Relaxed structures: Fm-3m Al(100) on P4/nmm BiOI(001)

10 cells of Al(100) on 5 of BiOI(001), with [021] along [120]; the film is strained by +0.4% and +0.4% in the plane and −0.3% along its normal. The learned potential PET-MAD placed the film on the substrate, for up to three pairs of terminations. DFT then relaxed up to 6 Å on each side of the interface, with the rest of the substrate held and the rest of the film rigid, and the same atoms of each slab alone.

The interface (Al60Bi20I20O20), relaxed in r2SCAN+rVV10:
120
Lattice="3.9947 7.9895 0 -7.9895 3.9947 0 0 0 43.2" pbc="T T F"
I -5.993 3.998 7.207
I -1.998 3.998 7.207
I 1.996 3.998 7.207
I -1.998 7.993 7.207
I 1.996 7.993 7.207
Bi -0.003 1.995 9.065
Bi -3.998 5.989 9.065
Bi -0.003 5.989 9.065
Bi -3.998 9.984 9.065
Bi -0.003 9.984 9.065
O 0 0 10.283
O -1.998 1.996 10.282
O -3.995 3.994 10.283
O 0 3.994 10.283
O -5.992 5.99 10.282
O -1.998 5.99 10.282
O 1.997 5.991 10.282
O -3.995 7.989 10.283
O 0 7.989 10.283
O -1.997 9.985 10.282
Bi -5.992 3.995 11.502
Bi -1.997 3.995 11.502
Bi 1.997 3.995 11.502
Bi -1.997 7.99 11.502
Bi 1.997 7.99 11.502
I -3.995 1.997 13.345
I 0 1.997 13.345
I -3.995 5.992 13.345
I 0 5.992 13.345
I -3.995 9.987 13.345
I -5.992 3.995 16.447
I -1.997 3.995 16.447
I 1.997 3.995 16.447
I -1.997 7.99 16.447
I 1.997 7.99 16.447
Bi -3.995 1.997 18.29
Bi 0 1.997 18.29
Bi -3.995 5.992 18.29
Bi 0 5.992 18.29
Bi -3.995 9.987 18.29
O -0.002 0 19.503
O -1.997 1.998 19.504
O -3.996 3.995 19.504
O 0 3.995 19.504
O -5.992 5.993 19.503
O -1.998 5.993 19.504
O 1.998 5.993 19.504
O -3.995 7.99 19.504
O -0.003 7.99 19.503
O -1.997 9.987 19.503
Bi -5.994 3.995 20.718
Bi -2 3.996 20.714
Bi 1.997 3.994 20.715
Bi -1.999 7.992 20.716
Bi 1.997 7.99 20.714
I -3.997 1.999 22.553
I -0.002 1.998 22.554
I -3.996 5.992 22.556
I -0.001 5.992 22.562
I -3.997 9.989 22.554
Al -5.963 3.969 26.033
Al -0.376 3.183 26.067
Al -3.152 3.584 26.054
Al 0.032 5.966 26.065
Al -2.753 6.375 26.065
Al -5.576 6.777 26.055
Al 3.214 8.35 26.055
Al 0.441 8.752 26.064
Al -2.352 9.149 26.054
Al -5.174 9.55 26.061
Al -1.967 1.972 28.021
Al 1.229 4.367 28.032
Al -1.569 4.77 28.032
Al -4.368 5.17 28.011
Al -7.162 5.563 28.012
Al 1.631 7.163 28.03
Al -1.166 7.567 28.031
Al -3.964 7.964 28.021
Al -0.766 10.366 28.011
Al -3.561 10.758 28.01
Al -0.37 3.167 30.039
Al -3.167 3.572 30.039
Al -5.962 3.969 30.038
Al 0.031 5.967 30.04
Al -2.769 6.368 30.039
Al -5.564 6.764 30.038
Al 3.229 8.362 30.038
Al 0.432 8.766 30.039
Al -2.364 9.165 30.038
Al -5.159 9.561 30.039
Al -1.966 1.972 32.011
Al 1.23 4.369 32.011
Al -1.567 4.769 32.011
Al -4.363 5.168 32.011
Al -7.16 5.568 32.011
Al 1.629 7.165 32.011
Al -1.167 7.565 32.011
Al -3.964 7.965 32.011
Al -0.768 10.361 32.011
Al -3.564 10.761 32.011
Al -0.37 3.17 34.018
Al -3.167 3.569 34.018
Al -5.963 3.969 34.018
Al 0.029 5.966 34.018
Al -2.767 6.365 34.018
Al -5.563 6.765 34.018
Al 3.225 8.363 34.018
Al 0.429 8.762 34.018
Al -2.368 9.162 34.018
Al -5.164 9.561 34.018
Al -1.968 1.969 36.041
Al 1.228 4.366 36.041
Al -1.569 4.766 36.041
Al -4.365 5.165 36.041
Al -7.161 5.564 36.041
Al 1.627 7.162 36.041
Al -1.169 7.562 36.041
Al -3.966 7.961 36.041
Al -0.77 10.358 36.041
Al -3.566 10.758 36.041

The strained slab of Fm-3m Al(100) alone (Al60), relaxed in r2SCAN+rVV10:
60
Lattice="3.9947 7.9895 0 -7.9895 3.9947 0 0 0 24" pbc="T T F"
Al -0.366 3.173 7.069
Al -3.162 3.573 7.069
Al -5.959 3.972 7.069
Al 0.033 5.97 7.069
Al -2.763 6.369 7.069
Al -5.559 6.769 7.069
Al 3.229 8.366 7.069
Al 0.433 8.766 7.069
Al -2.363 9.165 7.069
Al -5.16 9.565 7.069
Al -1.964 1.975 9.034
Al 1.232 4.372 9.034
Al -1.564 4.771 9.034
Al -4.361 5.171 9.034
Al -7.157 5.57 9.034
Al 1.631 7.168 9.034
Al -1.165 7.568 9.034
Al -3.961 7.967 9.034
Al -0.765 10.364 9.034
Al -3.562 10.764 9.034
Al -0.366 3.174 11.045
Al -3.162 3.573 11.045
Al -5.958 3.973 11.044
Al 0.034 5.97 11.045
Al -2.763 6.37 11.044
Al -5.559 6.769 11.044
Al 3.229 8.367 11.045
Al 0.433 8.766 11.044
Al -2.363 9.166 11.044
Al -5.16 9.565 11.045
Al -1.963 1.976 13.007
Al 1.232 4.372 13.007
Al -1.564 4.772 13.007
Al -4.36 5.171 13.007
Al -7.157 5.571 13.007
Al 1.632 7.169 13.007
Al -1.165 7.568 13.007
Al -3.961 7.968 13.007
Al -0.765 10.365 13.007
Al -3.561 10.764 13.007
Al -0.368 3.173 15.014
Al -3.164 3.572 15.014
Al -5.96 3.972 15.014
Al 0.032 5.969 15.014
Al -2.764 6.369 15.014
Al -5.561 6.768 15.014
Al 3.228 8.366 15.014
Al 0.431 8.766 15.014
Al -2.365 9.165 15.014
Al -5.161 9.565 15.014
Al -1.965 1.972 17.037
Al 1.23 4.369 17.037
Al -1.566 4.769 17.037
Al -4.362 5.168 17.037
Al -7.159 5.568 17.037
Al 1.63 7.166 17.037
Al -1.167 7.565 17.037
Al -3.963 7.965 17.037
Al -0.767 10.361 17.037
Al -3.563 10.761 17.037
